Relaxed structures from a DFT study of F on O's site at the I2 stacking fault on (0001) in ZnO (P63mc)

They can include metastable forms and reference structures, such as a clean host or a free molecule. Learned potentials proposed many of the starting structures, and made any amorphous part.

A guest at one site (FO119Zn120, charge +1), relaxed in r2SCAN:
240
Lattice="9.7068 -5.6042 0 0 11.2085 0 -1.6178 -0.934 26.0828" pbc="T T T"
Zn 8.089 -2.802 0.003
Zn 0.001 0 0.004
Zn 3.235 -0.001 0.004
Zn 6.471 -0.001 0.004
Zn 9.705 0 0.004
Zn 1.616 2.802 0.004
Zn 4.853 2.802 0.007
Zn 8.09 2.802 0.004
Zn 3.235 5.605 0.004
Zn 6.471 5.605 0.004
Zn 1.617 8.406 0.003
Zn 4.853 8.405 0.004
O 4.852 -2.804 1.974
O 8.087 -2.804 1.973
O -0.002 -0.001 1.974
O 3.234 -0.002 1.973
O 6.47 -0.002 1.974
O 1.616 2.801 1.973
O 4.852 2.801 1.976
O 8.087 2.801 1.974
O -0.002 5.603 1.974
O 3.234 5.603 1.974
O 6.47 5.603 1.974
O 1.616 8.405 1.973
Zn 6.47 -3.737 2.607
Zn 1.616 -0.936 2.607
Zn 4.852 -0.935 2.607
Zn 8.087 -0.936 2.608
Zn -0.002 1.867 2.607
Zn 3.233 1.866 2.608
Zn 6.47 1.866 2.608
Zn 1.616 4.669 2.607
Zn 4.852 4.669 2.608
Zn 8.087 4.669 2.607
Zn -0.002 7.471 2.607
Zn 3.234 7.471 2.607
O 6.469 -3.738 4.581
O 1.616 -0.936 4.582
O 4.851 -0.936 4.581
O 8.087 -0.936 4.582
O -0.002 1.866 4.582
O 3.233 1.866 4.582
O 6.469 1.866 4.582
O 1.616 4.668 4.581
O 4.851 4.668 4.582
O 8.087 4.668 4.582
O -0.002 7.47 4.581
O 3.233 7.47 4.582
Zn 4.851 -2.804 5.208
Zn 8.087 -2.804 5.208
Zn -0.002 -0.002 5.209
Zn 3.233 -0.002 5.209
Zn 6.469 -0.002 5.209
Zn 1.616 2.8 5.209
Zn 4.851 2.8 5.209
Zn 8.087 2.8 5.208
Zn -0.002 5.602 5.208
Zn 3.233 5.602 5.209
Zn 6.469 5.602 5.208
Zn 1.616 8.405 5.208
O 4.852 -2.803 7.186
O 8.088 -2.805 7.186
O -0.002 -0.002 7.187
O 3.234 -0.001 7.188
O 6.469 -0.002 7.188
O 1.617 2.8 7.188
O 4.851 2.8 7.188
O 8.086 2.8 7.186
O -0.001 5.602 7.186
O 3.234 5.602 7.187
O 6.468 5.602 7.186
O 1.616 8.406 7.187
Zn 6.469 -3.738 7.806
Zn 1.616 -0.935 7.808
Zn 4.851 -0.935 7.808
Zn 8.088 -0.936 7.805
Zn -0.001 1.866 7.808
Zn 3.234 1.866 7.811
Zn 6.469 1.866 7.808
Zn 1.616 4.668 7.808
Zn 4.851 4.668 7.808
Zn 8.086 4.668 7.805
Zn -0.002 7.47 7.806
Zn 3.234 7.471 7.805
O 6.471 -3.737 9.788
O 1.618 -0.933 9.791
O 4.852 -0.933 9.791
O 8.09 -0.936 9.787
O 0.002 1.867 9.791
O 3.235 1.867 9.795
O 6.469 1.867 9.791
O 1.618 4.668 9.791
O 4.852 4.668 9.791
O 8.087 4.669 9.787
O -0.001 7.471 9.788
O 3.235 7.473 9.787
Zn 4.853 -2.803 10.404
Zn 8.089 -2.804 10.404
Zn -0.003 -0.002 10.402
Zn 3.235 -0.001 10.41
Zn 6.473 -0.002 10.402
Zn 1.617 2.801 10.41
Zn 4.853 2.801 10.41
Zn 8.088 2.801 10.404
Zn 0 5.604 10.404
Zn 3.235 5.606 10.402
Zn 6.47 5.604 10.404
Zn 1.617 8.406 10.404
O 4.855 -2.799 12.395
O 8.092 -2.804 12.395
O -0.005 -0.003 12.396
O 3.237 0.004 12.409
O 6.478 -0.003 12.396
O 1.622 2.801 12.409
O 4.851 2.801 12.408
O 8.088 2.8 12.395
O 0.004 5.604 12.395
O 3.237 5.611 12.396
O 6.469 5.604 12.395
O 1.618 8.41 12.395
Zn 8.085 -4.671 13.011
Zn 3.237 -1.871 13.011
Zn 6.476 -1.872 13.011
Zn 1.605 0.926 13
Zn 4.868 0.926 13
Zn 8.095 0.933 13.011
Zn -0.002 3.738 13.011
Zn 6.475 3.738 13.011
Zn 3.237 3.753 13
Zn 1.617 6.544 13.011
Zn 4.856 6.544 13.011
Zn -0.003 9.337 13.011
O 8.09 -4.67 15.003
O 3.238 -1.87 15.004
O 6.475 -1.867 15.003
O 1.613 0.931 15.02
O 4.862 0.931 15.02
O 8.091 0.934 15.003
O -0.001 3.739 15.004
O 3.238 3.745 15.02
O 6.476 3.739 15.004
O 1.621 6.541 15.003
O 4.854 6.541 15.003
O 0.001 9.342 15.003
Zn 3.238 1.869 15.431
Zn 6.473 -3.735 15.616
Zn 1.619 -0.95 15.618
Zn 4.856 -0.95 15.618
Zn 8.088 -0.931 15.626
Zn -0.013 1.877 15.618
Zn 6.488 1.877 15.618
Zn 1.605 4.681 15.618
Zn 4.87 4.681 15.618
Zn 8.094 4.673 15.625
Zn 0.002 7.474 15.616
Zn 3.238 7.47 15.626
O 6.473 -3.735 17.598
O 1.63 -0.939 17.603
O 4.846 -0.94 17.603
O 8.082 -0.927 17.608
O 0.001 1.882 17.603
F 3.238 1.87 17.619
O 6.474 1.882 17.603
O 1.609 4.667 17.603
O 4.867 4.667 17.603
O 8.1 4.677 17.608
O 0.002 7.474 17.598
O 3.238 7.464 17.608
Zn 8.075 -4.667 18.244
Zn 6.48 -1.882 18.244
Zn 8.108 0.937 18.244
Zn 1.61 6.553 18.244
Zn 4.865 6.553 18.244
Zn -0.005 9.327 18.244
Zn 3.238 -1.886 18.255
Zn 1.459 0.843 18.306
Zn 5.017 0.842 18.306
Zn -0.015 3.748 18.255
Zn 6.49 3.748 18.255
Zn 3.238 3.924 18.305
O 8.095 -4.666 20.213
O 3.237 -1.868 20.221
O 6.468 -1.864 20.213
O 1.623 0.938 20.222
O 4.851 0.938 20.222
O 8.086 0.939 20.213
O 0.001 3.738 20.221
O 3.237 3.733 20.222
O 6.474 3.738 20.221
O 1.619 6.534 20.213
O 4.856 6.534 20.214
O 0.007 9.344 20.213
Zn 6.473 -3.735 20.862
Zn 1.622 -0.946 20.88
Zn 4.853 -0.946 20.88
Zn 8.086 -0.93 20.863
Zn -0.008 1.878 20.88
Zn 3.237 1.87 20.876
Zn 6.483 1.878 20.88
Zn 1.607 4.676 20.88
Zn 4.868 4.676 20.88
Zn 8.096 4.675 20.863
Zn 0.002 7.474 20.862
Zn 3.237 7.468 20.863
O 6.472 -3.736 22.828
O 1.619 -0.932 22.838
O 4.853 -0.932 22.838
O 8.089 -0.933 22.829
O 0.002 1.869 22.838
O 3.236 1.869 22.833
O 6.471 1.869 22.838
O 1.619 4.67 22.838
O 4.853 4.67 22.838
O 8.09 4.671 22.829
O 0.001 7.473 22.828
O 3.236 7.472 22.829
Zn 8.087 -4.671 23.478
Zn 3.236 -1.871 23.482
Zn 6.474 -1.869 23.478
Zn 1.619 0.935 23.485
Zn 4.854 0.935 23.485
Zn 8.092 0.934 23.478
Zn -0.002 3.739 23.482
Zn 3.236 3.737 23.485
Zn 6.475 3.739 23.482
Zn 1.618 6.542 23.478
Zn 4.854 6.542 23.478
Zn -0.001 9.34 23.478
O 8.088 -4.671 25.444
O 3.235 -1.869 25.447
O 6.471 -1.869 25.445
O 1.618 0.934 25.449
O 4.852 0.934 25.449
O 8.089 0.934 25.445
O -0.001 3.736 25.447
O 3.235 3.735 25.449
O 6.471 3.736 25.447
O 1.617 6.538 25.445
O 4.853 6.538 25.445
O -0.001 9.34 25.444

A guest at one site (FO119Zn120, charge +1), relaxed in r2SCAN:
240
Lattice="9.7068 -5.6042 0 0 11.2085 0 -1.6178 -0.934 26.0828" pbc="T T T"
O 8.077 -2.808 1.948
O 3.236 0.011 1.947
O 6.471 -0.001 1.943
O 1.628 2.796 1.947
O 8.098 2.794 1.948
O 3.235 5.603 1.943
O 6.469 5.615 1.948
O 1.607 8.398 1.948
O 4.844 -2.798 1.953
F -0.001 -0.001 1.961
O 4.861 2.806 1.953
O -0.001 5.594 1.953
Zn 6.454 -3.727 2.599
Zn 1.777 -1.027 2.648
Zn 4.869 -0.933 2.588
Zn 8.079 -0.921 2.588
Zn 3.252 1.877 2.599
Zn 6.464 1.852 2.588
Zn 0 2.051 2.648
Zn 7.929 4.578 2.648
Zn 1.626 4.683 2.588
Zn 4.836 4.671 2.588
Zn -0.001 7.452 2.599
Zn 3.242 7.457 2.588
O 6.47 -3.735 4.566
O 1.614 -0.931 4.565
O 4.849 -0.931 4.558
O 8.089 -0.939 4.558
O 0 1.864 4.565
O 3.236 1.869 4.565
O 6.476 1.871 4.558
O 1.618 4.665 4.558
O 4.858 4.674 4.558
O 8.093 4.673 4.566
O 0 7.472 4.565
O 3.231 7.475 4.558
Zn 4.848 -2.799 5.208
Zn 8.077 -2.798 5.224
Zn 0 0 5.22
Zn 3.245 0.009 5.224
Zn 6.471 0 5.207
Zn 1.63 2.807 5.224
Zn 4.858 2.805 5.208
Zn 8.091 2.79 5.224
Zn 0 5.599 5.208
Zn 3.236 5.605 5.207
Zn 6.462 5.613 5.224
Zn 1.615 8.394 5.224
O 4.854 -2.8 7.174
O 8.091 -2.802 7.182
O 0.001 0.002 7.176
O 3.235 0.002 7.182
O 6.472 0.002 7.173
O 1.618 2.802 7.182
O 4.855 2.804 7.174
O 8.091 2.805 7.182
O 0.001 5.605 7.174
O 3.237 5.606 7.173
O 6.474 5.606 7.182
O 1.618 8.409 7.182
Zn 6.469 -3.733 7.826
Zn 1.618 -0.932 7.83
Zn 4.857 -0.934 7.823
Zn 8.09 -0.93 7.823
Zn 0.001 1.869 7.83
Zn 3.24 1.871 7.826
Zn 6.47 1.868 7.823
Zn 1.619 4.674 7.823
Zn 4.852 4.671 7.823
Zn 8.09 4.672 7.83
Zn 0.001 7.47 7.826
Zn 3.239 7.473 7.823
O 6.472 -3.734 9.792
O 1.619 -0.932 9.794
O 4.855 -0.932 9.789
O 8.091 -0.932 9.789
O 0.002 1.869 9.794
O 3.238 1.871 9.792
O 6.473 1.87 9.789
O 1.62 4.672 9.789
O 4.855 4.672 9.789
O 8.091 4.673 9.794
O 0.002 7.473 9.792
O 3.237 7.474 9.789
Zn 4.854 -2.8 10.433
Zn 8.09 -2.8 10.433
Zn 0.002 0.002 10.437
Zn 3.238 0.002 10.433
Zn 6.473 0.002 10.432
Zn 1.62 2.805 10.433
Zn 4.856 2.805 10.433
Zn 8.091 2.803 10.433
Zn 0.002 5.605 10.433
Zn 3.237 5.606 10.432
Zn 6.472 5.607 10.433
Zn 1.62 8.408 10.433
O 4.854 -2.8 12.407
O 8.09 -2.801 12.407
O 0.002 0.002 12.41
O 3.238 0.002 12.407
O 6.473 0.001 12.406
O 1.62 2.804 12.407
O 4.856 2.804 12.407
O 8.091 2.803 12.407
O 0.001 5.605 12.407
O 3.237 5.606 12.407
O 6.473 5.606 12.407
O 1.619 8.408 12.407
Zn 8.09 -4.669 13.045
Zn 3.236 -1.866 13.043
Zn 6.472 -1.867 13.043
Zn 1.62 0.936 13.044
Zn 4.856 0.936 13.043
Zn 8.091 0.935 13.043
Zn 0.002 3.737 13.043
Zn 3.238 3.738 13.043
Zn 6.474 3.738 13.044
Zn 1.619 6.54 13.043
Zn 4.855 6.54 13.043
Zn 0.001 9.342 13.045
O 8.09 -4.67 15.024
O 3.236 -1.866 15.022
O 6.472 -1.868 15.022
O 1.619 0.935 15.024
O 4.856 0.936 15.022
O 8.09 0.936 15.023
O 0.001 3.736 15.022
O 3.238 3.738 15.022
O 6.473 3.738 15.023
O 1.618 6.54 15.022
O 4.855 6.539 15.023
O 0 9.342 15.024
Zn 4.855 -0.933 15.648
Zn 8.09 -0.933 15.649
Zn 3.237 1.87 15.649
Zn 1.619 4.671 15.648
Zn 3.237 7.474 15.649
Zn 6.473 -3.735 15.652
Zn 1.618 -0.933 15.652
Zn 0 1.868 15.652
Zn 6.473 1.871 15.652
Zn 4.856 4.671 15.652
Zn 8.09 4.671 15.654
Zn 0.001 7.474 15.652
O 6.474 -3.737 17.631
O 1.616 -0.935 17.631
O 4.854 -0.934 17.627
O 8.09 -0.933 17.627
O -0.001 1.867 17.631
O 3.236 1.868 17.627
O 6.472 1.871 17.631
O 1.618 4.671 17.627
O 4.856 4.67 17.631
O 8.09 4.671 17.634
O 0 7.475 17.631
O 3.237 7.472 17.627
Zn 3.236 -1.868 18.247
Zn 6.472 -1.867 18.247
Zn 1.618 0.934 18.248
Zn 4.854 0.934 18.247
Zn 8.09 0.934 18.248
Zn 0.001 3.737 18.247
Zn 3.236 3.737 18.247
Zn 1.619 6.539 18.247
Zn 4.854 6.539 18.248
Zn 8.09 -4.671 18.257
Zn 6.473 3.737 18.257
Zn -0.001 9.342 18.257
O 8.089 -4.674 20.243
O 3.236 -1.868 20.229
O 6.471 -1.869 20.229
O 1.619 0.934 20.231
O 4.854 0.934 20.229
O 8.089 0.933 20.231
O 0 3.736 20.229
O 3.236 3.736 20.229
O 6.475 3.738 20.243
O 1.618 6.538 20.229
O 4.853 6.538 20.231
O -0.003 9.342 20.243
Zn 6.468 -3.735 20.845
Zn 1.621 -0.933 20.845
Zn 4.854 -0.934 20.844
Zn 8.089 -0.936 20.844
Zn 0.003 1.87 20.845
Zn 3.237 1.868 20.844
Zn 6.471 1.864 20.845
Zn 1.618 4.67 20.844
Zn 4.85 4.671 20.845
Zn 0 7.468 20.845
Zn 3.235 7.473 20.844
Zn 8.089 4.67 20.868
O 6.467 -3.734 22.834
O 1.621 -0.933 22.834
O 4.853 -0.935 22.829
O 8.088 -0.937 22.829
O 0.003 1.87 22.834
O 3.237 1.868 22.829
O 6.47 1.863 22.834
O 1.617 4.669 22.829
O 4.849 4.671 22.834
O 0 7.467 22.834
O 3.234 7.472 22.829
O 8.088 4.669 22.87
Zn 8.088 -4.649 23.432
Zn 3.24 -1.871 23.444
Zn 6.47 -1.864 23.444
Zn 1.622 0.936 23.444
Zn 4.849 0.93 23.444
Zn 8.088 0.928 23.444
Zn 0 3.74 23.444
Zn 3.23 3.733 23.444
Zn 6.451 3.724 23.433
Zn 1.621 6.534 23.444
Zn 4.848 6.54 23.444
Zn 0.019 9.328 23.432
O 8.088 -4.661 25.447
O 3.236 -1.871 25.43
O 6.472 -1.868 25.43
O 1.619 0.934 25.431
O 4.851 0.933 25.431
O 8.088 0.931 25.432
O -0.002 3.737 25.43
O 3.234 3.733 25.431
O 6.461 3.73 25.447
O 1.619 6.537 25.431
O 4.851 6.538 25.432
O 0.009 9.334 25.447
Zn 8.088 4.669 25.841
Zn 6.456 -3.727 26.045
Zn 1.633 -0.927 26.045
Zn 4.853 -0.935 26.043
Zn 6.469 1.849 26.045
Zn 0.014 1.877 26.045
Zn 1.617 4.669 26.043
Zn 4.837 4.677 26.045
Zn 0.001 7.454 26.045
Zn 8.088 -0.938 26.053
Zn 3.237 1.868 26.053
Zn 3.233 7.473 26.053

A guest at one site (FO119Zn120, charge +1), relaxed in r2SCAN:
240
Lattice="9.7068 -5.6042 0 0 11.2085 0 -1.6178 -0.934 26.0828" pbc="T T T"
Zn 3.235 -0.183 0.041
Zn 1.458 2.894 0.041
Zn 5.012 2.895 0.041
O 4.853 -2.796 1.951
O 8.093 -2.805 1.951
O -0.002 0 1.958
O 3.235 0.005 1.958
O 6.471 0 1.958
O 1.621 2.8 1.958
O 4.849 2.8 1.958
O 8.084 2.799 1.951
O 0.004 5.602 1.951
O 3.235 5.605 1.958
O 6.466 5.602 1.951
O 1.617 8.412 1.951
Zn 6.47 -3.736 2.6
Zn 1.605 -0.938 2.617
Zn 4.865 -0.938 2.617
Zn 8.093 -0.937 2.601
Zn -0.01 1.86 2.617
Zn 3.235 1.868 2.613
Zn 6.48 1.86 2.617
Zn 1.62 4.683 2.617
Zn 4.85 4.683 2.617
Zn 8.083 4.667 2.601
Zn -0.001 7.472 2.6
Zn 3.235 7.478 2.601
O 6.471 -3.736 4.566
O 1.618 -0.933 4.575
O 4.852 -0.933 4.575
O 8.089 -0.934 4.567
O 0.001 1.868 4.575
O 3.235 1.868 4.57
O 6.47 1.868 4.575
O 1.618 4.669 4.575
O 4.853 4.669 4.575
O 8.088 4.67 4.567
O 0 7.472 4.566
O 3.235 7.473 4.567
Zn 4.853 -2.805 5.216
Zn 8.087 -2.801 5.216
Zn -0.003 -0.002 5.22
Zn 3.235 0 5.223
Zn 6.474 -0.002 5.219
Zn 1.618 2.802 5.223
Zn 4.853 2.802 5.222
Zn 8.091 2.803 5.216
Zn -0.002 5.605 5.216
Zn 3.235 5.607 5.219
Zn 6.473 5.605 5.216
Zn 1.617 8.404 5.216
O 4.854 -2.803 7.182
O 8.089 -2.803 7.183
O 0 -0.001 7.185
O 3.236 0 7.187
O 6.472 -0.001 7.185
O 1.618 2.801 7.187
O 4.853 2.801 7.187
O 8.09 2.802 7.182
O 0 5.604 7.182
O 3.236 5.604 7.185
O 6.472 5.604 7.182
O 1.618 8.406 7.183
Zn 6.471 -3.737 7.824
Zn 1.617 -0.935 7.825
Zn 4.854 -0.935 7.825
Zn 8.09 -0.935 7.824
Zn -0.001 1.867 7.825
Zn 3.236 1.868 7.829
Zn 6.472 1.868 7.824
Zn 1.618 4.67 7.825
Zn 4.854 4.671 7.824
Zn 8.088 4.669 7.825
Zn 0 7.472 7.824
Zn 3.236 7.473 7.824
O 6.471 -3.736 9.794
O 1.618 -0.935 9.795
O 4.853 -0.935 9.795
O 8.089 -0.935 9.794
O 0 1.867 9.795
O 3.236 1.867 9.798
O 6.472 1.868 9.794
O 1.618 4.669 9.795
O 4.854 4.67 9.794
O 8.09 4.67 9.794
O 0.001 7.471 9.794
O 3.236 7.471 9.794
Zn 4.853 -2.803 10.429
Zn 8.089 -2.803 10.43
Zn 0.001 0 10.431
Zn 3.236 -0.001 10.431
Zn 6.471 0 10.429
Zn 1.618 2.801 10.431
Zn 4.855 2.802 10.43
Zn 8.09 2.802 10.429
Zn 0 5.603 10.43
Zn 3.236 5.603 10.429
Zn 6.472 5.604 10.429
Zn 1.618 8.405 10.43
O 4.852 -2.802 12.409
O 8.089 -2.802 12.409
O 0.001 0 12.41
O 3.235 0 12.411
O 6.47 0 12.408
O 1.618 2.801 12.411
O 4.855 2.802 12.409
O 8.091 2.802 12.409
O 0 5.602 12.409
O 3.236 5.602 12.408
O 6.473 5.605 12.408
O 1.618 8.405 12.409
Zn 8.091 -4.67 13.04
Zn 3.235 -1.868 13.04
Zn 6.471 -1.868 13.036
Zn 1.618 0.934 13.042
Zn 4.853 0.934 13.04
Zn 8.089 0.934 13.036
Zn 0 3.735 13.04
Zn 3.236 3.734 13.04
Zn 6.473 3.736 13.037
Zn 1.618 6.537 13.036
Zn 4.854 6.538 13.036
Zn 0.002 9.34 13.04
O 8.092 -4.669 15.024
O 3.234 -1.867 15.024
O 6.471 -1.868 15.02
O 1.618 0.934 15.027
O 4.851 0.935 15.024
O 8.089 0.934 15.02
O 0 3.734 15.024
O 3.236 3.733 15.024
O 6.472 3.737 15.02
O 1.618 6.537 15.02
O 4.854 6.538 15.02
O 0.002 9.342 15.024
Zn 6.471 -3.736 15.64
Zn 4.853 -0.934 15.642
Zn 8.089 -0.934 15.64
Zn 6.472 1.868 15.64
Zn 1.618 4.67 15.642
Zn 4.854 4.67 15.64
Zn 8.09 4.67 15.642
Zn 0 7.472 15.64
Zn 3.236 7.472 15.64
Zn 1.618 -0.932 15.651
Zn 0.002 1.867 15.651
Zn 3.234 1.867 15.651
O 6.471 -3.736 17.623
O 1.618 -0.93 17.637
O 4.854 -0.934 17.625
O 8.089 -0.934 17.623
O 0.003 1.866 17.637
O 3.232 1.866 17.637
O 6.471 1.868 17.623
O 1.618 4.671 17.625
O 4.853 4.67 17.623
O 8.089 4.67 17.625
O 0 7.473 17.623
O 3.236 7.473 17.623
Zn 8.086 -4.671 18.239
Zn 3.238 -1.87 18.239
Zn 6.472 -1.868 18.237
Zn 4.856 0.933 18.239
Zn 8.089 0.934 18.237
Zn 0 3.74 18.239
Zn 3.236 3.74 18.239
Zn 6.47 3.736 18.237
Zn 1.618 6.54 18.237
Zn 4.853 6.539 18.237
Zn -0.003 9.339 18.239
Zn 1.618 0.934 18.262
O 8.085 -4.671 20.227
O 3.239 -1.87 20.227
O 6.472 -1.868 20.222
O 4.857 0.933 20.227
O 8.089 0.935 20.222
O -0.001 3.741 20.227
O 3.236 3.741 20.227
O 6.47 3.736 20.222
O 1.618 6.54 20.222
O 4.853 6.539 20.222
O -0.004 9.338 20.227
O 1.618 0.935 20.265
Zn 6.466 -3.733 20.837
Zn 1.618 -0.956 20.826
Zn 4.858 -0.936 20.837
Zn 8.085 -0.93 20.837
Zn -0.02 1.88 20.826
Zn 3.255 1.88 20.826
Zn 6.476 1.871 20.837
Zn 1.618 4.676 20.837
Zn 4.857 4.674 20.837
Zn 8.084 4.668 20.837
Zn -0.001 7.468 20.837
Zn 3.236 7.468 20.837
O 6.469 -3.734 22.823
O 1.617 -0.944 22.84
O 4.855 -0.935 22.824
O 8.086 -0.933 22.823
O -0.01 1.874 22.84
O 3.244 1.874 22.84
O 6.472 1.871 22.823
O 1.617 4.673 22.824
O 4.855 4.671 22.823
O 8.086 4.67 22.824
O 0 7.471 22.823
O 3.234 7.471 22.823
Zn 1.617 0.935 23.234
Zn 8.072 -4.677 23.438
Zn 3.25 -1.878 23.438
Zn 6.473 -1.869 23.446
Zn 4.869 0.927 23.438
Zn 8.088 0.935 23.436
Zn 6.468 3.735 23.446
Zn -0.002 3.755 23.438
Zn 3.236 3.755 23.438
Zn 1.617 6.542 23.446
Zn 4.853 6.539 23.436
Zn -0.016 9.331 23.438
O 8.087 -4.682 25.423
O 3.246 -1.863 25.423
O 6.479 -1.873 25.428
F 1.617 0.934 25.437
O 4.854 0.922 25.424
O 8.088 0.935 25.419
O 0.009 3.744 25.424
O 3.225 3.744 25.424
O 6.462 3.732 25.428
O 1.617 6.549 25.428
O 4.853 6.539 25.419
O -0.012 9.346 25.423
Zn 6.454 -3.737 26.064
Zn 4.869 -0.943 26.075
Zn 8.081 -0.919 26.064
Zn 6.487 1.867 26.064
Zn 1.617 4.69 26.075
Zn 4.86 4.686 26.064
Zn 8.071 4.661 26.075
Zn -0.01 7.459 26.064
Zn 3.244 7.459 26.064
